Relaxed point defects in Ti3MoC3 (Cmcm)

Each is one defect in a periodic cell, named by the atoms that it adds and removes. Nearby atoms may have rearranged, and its site needn't be the most stable one. Unless it was free, the lattice is the bulk crystal's, which may come from another functional.

Ge in place of one C atom (C35GeMo12Ti36), relaxed in PBEsol:
84
Lattice="0 8.3848 4.2919 -8.5619 0 4.2919 4.281 -4.1924 8.5837" pbc="T T T"
Ti 0.001 1.052 1.096
Ti -0.002 -0.99 3.233
Ti -2.063 1.067 3.231
C 0.001 1.098 3.232
C -2.142 3.142 3.234
Mo -0.002 3.212 3.235
Ti -2.063 -1.057 5.37
C -0.006 -1.085 5.374
Ti 2.052 -1.051 5.369
Mo -4.272 0.932 5.368
C -6.402 1.041 5.376
C -2.148 1.048 5.372
Ti 0.004 1.006 5.374
Ti -6.305 3.096 5.363
C -4.261 3.081 5.357
Ti -2.216 3.128 5.36
Mo -0.001 5.146 5.38
Ti -4.272 5.18 5.359
C -2.132 5.24 5.365
Ti -2.073 7.32 5.387
C -0.003 7.3 5.426
Ti 2.213 -3.122 7.512
C -6.411 -1.034 7.52
C -2.152 -1.032 7.513
Ti -0.002 -0.992 7.51
C 2.139 -1.045 7.498
Mo -4.28 -0.933 7.508
Ti -6.496 1.069 7.52
Ti -2.06 1.075 7.508
C 0.003 1.11 7.509
Ti 2.069 1.073 7.517
C -6.419 3.145 7.516
Ti -4.279 3.195 7.497
C -2.129 3.157 7.504
Mo -0.009 3.25 7.462
C 2.124 3.16 7.501
Ti -6.348 5.263 7.495
C -4.284 5.301 7.5
Ti -2.222 5.266 7.508
C -6.405 7.347 7.518
C -2.15 7.346 7.516
Mo -4.274 7.44 7.557
Mo -4.278 0.967 9.634
Ti -6.348 3.138 9.637
C -4.278 3.11 9.6
Ti -2.205 3.137 9.635
Ti 1.98 3.185 9.65
Ti -4.285 5.229 9.632
C -2.136 5.246 9.648
Mo 0.017 -3.214 9.655
C 2.129 -3.153 9.668
C -2.124 -3.133 9.656
Ti -2.062 -1.052 9.655
C -0.014 -1.094 9.655
Ti 2.029 -1.09 9.659
Ti -0.009 0.992 9.656
C 2.154 1.015 9.655
C -6.407 1.052 9.659
C -2.151 1.053 9.652
C -6.437 5.245 9.651
Mo -0.026 5.183 9.654
C 2.119 5.254 9.652
Ti -6.495 7.322 9.679
Ti -4.28 3.236 11.637
C -4.281 -3.095 11.821
Ti -2.212 -3.123 11.805
Mo -4.282 -0.982 11.802
C -2.14 -1.047 11.787
Ti 0.001 -1 11.802
Ti -2.069 1.071 11.809
C 0 1.103 11.8
Ti 2.068 1.068 11.791
C -2.126 3.159 11.79
Mo 0.001 3.238 11.801
C 2.125 3.153 11.811
Ti -6.347 5.272 11.799
C -4.282 5.309 11.784
Ti -2.22 5.273 11.798
Mo -4.282 0.479 13.946
C -2.152 1.011 13.946
Ti -1.978 3.186 13.949
Ti -4.283 5.329 13.945
Ge -4.28 2.872 13.95
Ti -4.28 3.23 16.266
